Relaxed structures: amorphous Ge25Si20Ga15S40

A learned potential made each cell by melting and quenching, and set its density. DFT then relaxed only the atoms.

A cell of the glass (12 Ga, 20 Ge, 32 S and 16 Si atoms), relaxed in r2SCAN-D3:
80
Lattice="12.4142 0 0 0 12.4142 0 0 0 12.4142" pbc="T T T"
Ge 2.478 7.243 0.042
S 0.177 7.114 0.103
Si 6.832 11.698 0.175
S 7.919 1.165 0.409
Ga 7.382 8.284 0.761
Ge 1.647 3.583 0.947
Si 4.679 11.251 0.985
S 8.156 10.401 1.301
S 8.813 6.653 1.365
Ge 3.69 8.993 1.526
Si 5.206 5.552 1.634
S 11.646 9.808 1.687
Ge 2.834 5.544 1.843
Si 0.561 11.544 1.903
S 11.538 0.753 2.069
S 5.58 7.697 2.095
S 4.467 2.015 2.635
Ge 0.308 2.597 2.794
Si 4.565 12.333 3.042
Ge 6.42 4.437 3.479
Si 11.055 8.95 3.576
Ga 8.641 11.107 3.74
Ga 8.737 3.818 3.849
Ga 11.147 4.304 3.752
Ge 1.859 6.736 3.809
Ga 2.321 11.614 3.754
Ge 11.841 6.711 3.992
Ge 2.803 9.053 3.964
S 8.996 8.872 4.077
S 6.405 12.001 4.266
Ge 1.608 1.488 4.571
Ge 4.898 2.975 4.724
S 12.049 10.361 4.913
S 7.325 6.016 4.954
Ga 10.351 12.115 5.339
S 4.602 8.595 5.362
Si 6.445 1.355 5.661
S 8.497 2.157 5.654
Ga 2.677 3.313 5.859
S 11.75 3.584 6.015
Ge 12.137 1.283 6.053
Ge 2.132 5.782 6.06
Ge 12.17 6.932 6.471
Si 4.076 7.052 6.74
S 2.91 11.267 6.734
Si 6.269 6.02 6.851
Ga 12.042 9.479 7.079
Ga 8.712 3.82 7.545
S 6.263 0.514 7.581
S 9.93 10.968 7.559
S 6.404 4.129 7.769
Ge 11.202 4.994 7.804
S 7.536 7.501 7.869
Ga 4.043 0.311 8.021
S 3.32 2.516 8.07
Si 1.279 10.924 8.107
Ge 0.315 0.728 8.392
S 3.737 7.873 8.769
Si 10.591 0.039 9.012
S 9.198 1.721 9.317
Si 1.662 2.414 9.499
Ge 0.855 4.67 9.556
Si 7.715 7.122 9.94
Ge 2.252 9.725 10.042
S 3.871 11.492 10.087
Ga 3.06 6.198 10.23
S 9.796 7.27 10.446
S 7.068 11.53 10.477
S 7.493 5.082 10.715
Si 8.641 0.43 10.957
S 10.452 11.729 11.014
S 6.432 8.315 11.108
S 5.082 2.789 11.359
Ge 5.124 4.988 11.558
Ga 2.887 2.275 11.687
Ge 0.161 4.93 11.918
Si 9.244 5.805 11.919
Si 3.129 12.339 12.007
S 10.446 4.127 12.248
S 1.172 11.44 12.179

A cell of the glass (12 Ga, 20 Ge, 32 S and 16 Si atoms), relaxed in r2SCAN-D3:
80
Lattice="12.4142 0 0 0 12.4142 0 0 0 12.4142" pbc="T T T"
Si 4.646 5.68 0.346
Si 11.169 4.381 0.482
Ge 2.034 9.829 0.471
S 6.672 1.591 0.762
Ge 9.985 11.22 0.907
Ge 9.242 3.182 0.979
Ge 7.649 10.377 1.015
Si 6.867 6.199 1.172
Ga 0.948 1.356 1.259
S 2.963 5.503 1.647
S 4.113 10.256 1.607
Ge 3.317 1.823 1.736
Si 10.02 1.118 1.941
S 0.978 11.422 1.891
S 11.715 5.488 2.284
Si 7.378 8.303 2.259
Ge 6.68 12.201 2.363
Ge 8.029 4.551 2.538
Ga 11.496 10.347 2.744
Ge 4.115 12.237 2.865
S 11.843 1.785 3.017
S 9.418 8.022 2.973
Ge 4.094 8.337 3.179
Ge 3.348 3.834 3.279
Si 9.829 5.901 3.252
Ga 5.869 4.161 3.533
S 8.625 0.729 3.576
S 0.462 8.642 3.843
S 6.233 8.963 3.938
Ga 10.283 11.584 4.543
Ga 0.125 0.324 4.924
Ge 2.384 9.453 4.943
Ge 2.68 11.888 4.89
S 1.599 5.718 5.336
S 6.112 5.934 5.37
Si 10.228 5.876 5.562
Ga 12.218 7.232 5.664
S 6.401 0.566 5.846
S 9.067 10.357 5.918
S 10.773 3.86 6.076
S 4.001 3.326 6.458
Ga 4.496 11.968 6.594
Ge 7.98 6.418 6.765
Si 7.512 11.457 6.814
Si 2.483 4.822 6.989
Si 5.289 4.889 7.052
S 5.993 9.977 7.125
Si 1.487 9.609 7.226
S 12.164 8.493 7.51
S 0.862 11.59 7.942
S 7.173 4.442 7.981
Si 11.492 3.686 8.09
S 3.858 6.077 8.1
S 1.269 3.584 8.291
Ge 7.008 8.243 8.431
S 10.804 1.775 8.469
S 8.066 0.069 8.602
S 3.013 9.292 8.738
S 4.044 0.345 8.757
S 9.068 9.08 8.974
S 10.914 5.493 9.194
Si 2.533 11.304 9.197
Ge 0.688 6.593 9.905
Si 8.517 10.886 9.958
Ga 6.797 4.278 10.435
Ga 10.528 1.521 10.755
Ga 1.825 4.35 10.854
Ga 6.259 8.076 10.868
S 10.402 11.492 10.996
Ga 4.824 12.239 11.012
Ge 4.449 3.945 11.097
Ge 6.564 10.477 11.248
Ge 8.229 2.419 11.35
S 2.434 11.68 11.295
Si 10.359 6.02 11.404
Ge 7.906 6.292 11.399
S 11.691 7.653 11.488
S 4.206 7.445 11.578
Ge 0.096 2.676 11.8
Si 4.697 1.859 12.238

A cell of the glass (12 Ga, 20 Ge, 32 S and 16 Si atoms), relaxed in r2SCAN-D3:
80
Lattice="12.4142 0 0 0 12.4142 0 0 0 12.4142" pbc="T T T"
Si 8.104 1.353 0.183
Si 2.495 9.38 0.546
S 2.719 11.498 0.513
S 6.023 1.368 0.6
Si 3.149 3.793 0.567
S 6.215 10.281 0.691
S 9.278 8.143 0.852
Si 4.784 8.668 0.943
Ga 11.039 12.113 1.027
Ga 6.31 5.176 1.389
Ga 10.995 9.724 1.614
S 9.136 0.726 1.954
Ge 0.835 8.678 2.184
S 8.251 4.824 2.569
Ga 2.047 12.299 2.551
S 0.014 0.906 2.661
Ge 2.821 4.808 2.675
S 11.755 5.215 2.991
Si 4.796 6.045 3.01
S 4.643 8.204 3.016
Si 1.139 6.401 3.218
S 3.594 1.235 3.423
Ge 8.64 7.882 3.404
Ga 7.471 11.65 3.429
S 10.018 9.972 3.743
S 1.471 10.32 3.727
Ga 0.117 2.886 4.004
Ge 2.56 3.047 4.334
S 6.945 2.136 4.494
Si 7.461 4.234 4.474
Ge 10.392 6.379 4.487
Ga 11.885 11.135 4.649
Ge 5.534 5.468 5.161
S 1.53 6.583 5.344
Ge 10.89 2.708 5.714
Ge 9.355 4.586 5.842
Si 11.997 7.292 6
Si 4.074 3.829 6.082
Ga 10.97 0.322 6.248
S 4.806 9.353 6.183
Si 5.712 2.199 6.267
Ga 6.011 7.395 6.545
Ge 12.342 9.585 6.548
S 8.19 8.067 6.715
S 5.241 0.347 7.15
S 0.575 0.589 7.648
S 9.479 11.478 7.678
Ge 12.274 2.856 7.752
S 1.709 8.801 8.014
Si 3.93 8.895 7.984
Ge 11.536 6.304 8.129
Si 9.519 4.904 8.201
Ga 3.58 4.75 8.266
Ge 6.462 1.861 8.457
Si 11.099 10.203 8.493
Ge 1.121 4.842 8.623
S 4.748 6.992 8.578
Ga 8.466 7.799 8.926
Ge 10.21 2.782 8.974
Ga 8.651 0.902 9.126
S 8.034 5.678 9.499
S 10.76 8.195 9.493
S 4.062 10.375 9.557
Ge 0.169 11.848 9.623
Si 1.951 10.169 9.737
Ge 4.788 3.162 9.835
S 3.2 1.518 10.055
S 7.604 9.425 10.206
Si 1.064 4.468 10.932
S 1.373 8.758 11.239
S 8.79 12.322 11.193
Ge 10.726 2.948 11.269
Ge 1.801 2.302 11.631
Ge 12.176 0.933 11.672
S 2.711 5.583 11.778
S 11.648 4.908 11.917
S 8.628 3.313 12.044
Si 7.488 8.803 12.209
Ge 5.426 3.443 12.274
S 6.021 7.166 12.287

A cell of the glass (12 Ga, 20 Ge, 32 S and 16 Si atoms), relaxed in r2SCAN-D3:
80
Lattice="12.4142 0 0 0 12.4142 0 0 0 12.4142" pbc="T T T"
S 7.274 0.441 -0.001
Si 4.635 5.329 0.139
Ga 7.554 2.737 0.205
S 11.071 0.18 0.269
Ge 3.22 11.045 0.515
Si 9.077 11.941 0.716
Ge 3.113 1.281 0.847
S 5.801 8.787 1.06
Ga 11.972 10.435 1.11
Si 1.336 2.889 1.441
Ga 11.325 2.376 1.515
Si 9.45 7.005 1.706
Ga 7.99 8.891 1.67
Ga 1.236 6.76 2.043
Ge 11.558 8.108 2.062
Ge 6.263 2.906 2.362
Si 4.736 4.838 2.463
S 4.568 1.228 2.696
S 8.795 12.052 2.775
Ge 2.278 4.608 2.911
Ge 3.333 10.675 3.02
Ge 0.898 11.281 2.983
S 2.774 8.313 3.115
S 9.06 5.797 3.48
Ga 8.113 1.639 3.63
S 10.371 2.55 3.728
S 1.088 1.062 3.768
S 5.428 6.29 3.888
Ge 7.953 9.471 4.088
Ga 3.211 1.894 4.549
Si 11.232 8.288 4.453
S 5.798 9.771 4.768
Si 8.985 7.454 4.881
Si 12.216 10.371 4.916
S 0.37 6.929 5.135
Si 1.993 8.278 5.108
Ga 11.683 1.405 5.232
Si 2.523 4.103 5.28
Si 4.275 5.702 5.615
S 7.695 0.635 5.75
Ga 8.794 10.966 5.804
Ga 5.795 11.724 5.905
S 1.569 10.081 6.142
S 11.008 11.728 6.058
S 3.94 0.589 6.297
Ge 0.139 4.324 6.439
S 3.366 7.551 6.576
S 6.408 3.392 6.755
Ge 8.177 6.604 7.037
S 12.284 2.176 7.22
Si 5.951 5.431 7.204
Ge 4.273 2.687 7.485
Si 7.877 10.349 7.988
S 5.758 10.761 8.049
S 11.801 8.119 8.233
Ga 1.549 7.447 8.322
Ge 9.425 5.082 8.439
S 0.96 5.181 8.627
S 8.338 8.307 8.622
Ge 8.989 2.599 8.895
S 4.666 5.551 8.963
Si 11.453 6.201 9.117
S 8.509 11.717 9.501
Ge 5.198 1.976 9.813
Ga 8.265 6.204 10.303
S 4.668 8.505 10.3
Ge 6.377 12.007 10.265
S 7.01 3.277 10.381
S 10.642 2.723 10.562
Ge 2.394 8.025 10.614
Ge 5.836 6.408 10.739
S 11.602 6.515 11.282
S 1.545 10.037 11.661
Ge 3.942 3.088 11.768
S 1.675 3.938 11.766
Ge 5.301 10.178 11.797
Si 9.733 5.806 12.159
Ge 2.385 6.19 12.325
Si 9.836 3.467 12.387
S 9.096 9.981 12.399

A cell of the glass (12 Ga, 20 Ge, 32 S and 16 Si atoms), relaxed in r2SCAN-D3:
80
Lattice="12.4142 0 0 0 12.4142 0 0 0 12.4142" pbc="T T T"
Ga 0.039 4.388 0.23
Si 8.006 12.078 0.314
Ga 5.413 2.533 0.536
Si 1.856 5.861 0.704
S 5.014 8.325 0.813
Si 10.072 5.303 1.1
Ge 5.936 0.238 1.329
S 8.574 3.822 1.334
S 9.646 7.359 1.691
S 9.64 11.924 1.659
Si 0.596 1.36 2.053
Ge 4.314 3.555 2.516
S 11.554 4.643 2.529
S 0.179 11.757 2.627
Ge 4.424 7.461 2.808
Ga 2.818 5.434 2.894
S 6.554 6.318 2.911
Ge 2.549 2.025 3.238
Ga 9.181 0.967 3.344
Ge 11.223 2.422 3.254
Si 8.504 7.086 3.461
S 2.088 9.222 3.571
Ge 6.733 0.974 3.652
S 3.452 0.063 3.909
Si 1.716 11.291 4.003
S 8.24 9.006 4.378
Ge 5.632 3.029 4.518
Ga 6.997 4.979 4.804
S 1.679 5.256 4.812
S 9.161 5.619 4.813
Si 1.585 3.166 5.112
S 11.976 2.54 5.38
S 11.699 8.085 5.382
Si 1.178 9.03 5.543
Ge 9.53 11.978 5.564
Ge 6.999 12.152 5.759
Ga 10.154 9.586 5.968
S 5.482 10.345 6.03
S 0.999 11.118 6.012
S 5.806 6.628 6.307
Ga 7.03 8.598 6.396
S 2.618 7.958 6.585
Ga 4.852 2.889 6.866
S 8.719 3.026 6.929
S 2.501 2.539 6.991
Ge 9.56 0.977 7.615
S 11.294 5.465 7.591
Si 6.06 0.936 7.678
Ge 4.796 11.346 8.025
Ge 8.701 8.736 8.197
Si 10.075 3.906 8.344
Si 5.759 6.293 8.453
S 4.976 4.365 8.728
S 11.297 2.119 8.77
Ga 1.931 7.746 8.766
Ga 1.729 3.598 9.017
S 1.774 0.158 9.151
Si 7.821 0.444 9.193
S 0.487 9.4 9.198
Ge 0.414 5.706 9.306
S 7.754 6.732 9.357
Ge 4.271 7.858 9.61
Ge 7.607 10.471 9.629
Ge 5.107 10.117 10.072
Ge 9.045 4.887 10.301
Si 0.903 11.077 10.425
Si 2.153 1.772 10.54
S 11.25 11.387 10.789
Ga 10.892 1.181 11.084
S 4.229 1.518 11.064
Si 8.513 1.371 11.192
Ge 10.954 6.278 11.271
Ge 7.471 3.492 11.735
Si 3.715 7.33 11.843
S 7.997 10.111 11.805
S 3.569 5.195 11.952
Ga 4.254 11.667 11.989
Ge 0.44 2.043 12.203
S 2.053 11.031 12.23
S 1.682 7.838 12.337

A cell of the glass (12 Ga, 20 Ge, 32 S and 16 Si atoms), relaxed in r2SCAN-D3:
80
Lattice="12.4142 0 0 0 12.4142 0 0 0 12.4142" pbc="T T T"
S 10.711 0.357 0.281
S 4.683 6.392 0.271
S 1.315 6.899 0.338
S 12.195 9.733 0.36
Si 2.002 3.491 0.507
Ge 8.193 9.963 0.454
Ge 0.432 12.085 0.728
S 3.313 9.667 0.8
S 5.195 3.015 1.058
Ga 11.938 5.677 1.139
Ga 3.873 12.054 1.086
S 12.362 3.559 1.239
Si 2.952 5.552 1.187
S 7.787 1.027 1.356
Si 1.416 8.874 1.444
Ge 8.107 4.726 1.533
Ge 10.112 8.965 1.544
S 9.952 6.471 1.589
Si 9.263 11.904 1.64
Ge 3.274 1.939 1.721
Si 6.211 6.29 1.876
Ge 6.931 8.546 2.129
Ga 9.592 2.477 2.548
Ga 4.782 9.471 2.797
S 5.426 11.762 2.882
S 2.717 5.864 3.212
Ge 0.199 11.657 3.189
Ge 1.141 9.397 3.725
Si 10.297 11.638 3.83
Ga 5.02 5.928 3.937
Ge 10.033 9.234 4.021
Ge 3.169 2.01 4.218
Si 7.858 8.336 4.325
Si 4.761 0.307 4.719
Ge 3.341 9.227 4.711
Ge 1.153 0.716 4.856
S 7.879 6.318 5.024
Si 11.929 8.311 5.019
Ge 4.338 3.971 5.29
S 12.214 6.2 5.256
S 8.59 2.15 5.498
S 11.868 2.184 5.514
S 6.887 9.738 5.604
Si 10.143 0.701 5.73
Ge 4.347 7.355 5.849
Ga 6.5 1.394 5.992
Ge 3.733 11.135 6.155
S 3.105 5.528 6.745
Ge 1.418 11.549 6.663
Ga 0.258 9.451 6.909
S 5.674 3.288 6.955
Si 1.003 6.158 7.049
Ge 7.267 6.316 7.298
Ge 5.982 8.551 7.368
Ga 0.31 2.79 7.713
S 2.54 2.103 7.859
S 9.519 7.188 7.926
S 6.64 12.351 7.94
Ga 10.199 0.026 8.09
S 1.416 7.92 8.12
Si 5.045 10.821 8.13
S 0.007 4.873 8.396
S 11.285 10.368 8.627
Ga 1.302 0.249 8.723
S 11.715 1.368 9.225
Si 9.855 8.947 9.218
Si 8.236 12.062 9.483
S 8.022 9.884 9.671
Ga 3.793 2.115 9.928
Si 9.24 6.331 9.931
Si 4.071 12.018 9.98
S 9.493 4.281 10.262
S 2.098 11.389 10.413
S 7.246 6.674 10.564
S 10.63 7.717 10.779
S 1.925 3.051 10.882
Ge 5.83 2.851 11.202
Ga 7.198 0.8 11.468
Ge 7.553 4.604 11.511
S 5.353 11.597 11.718
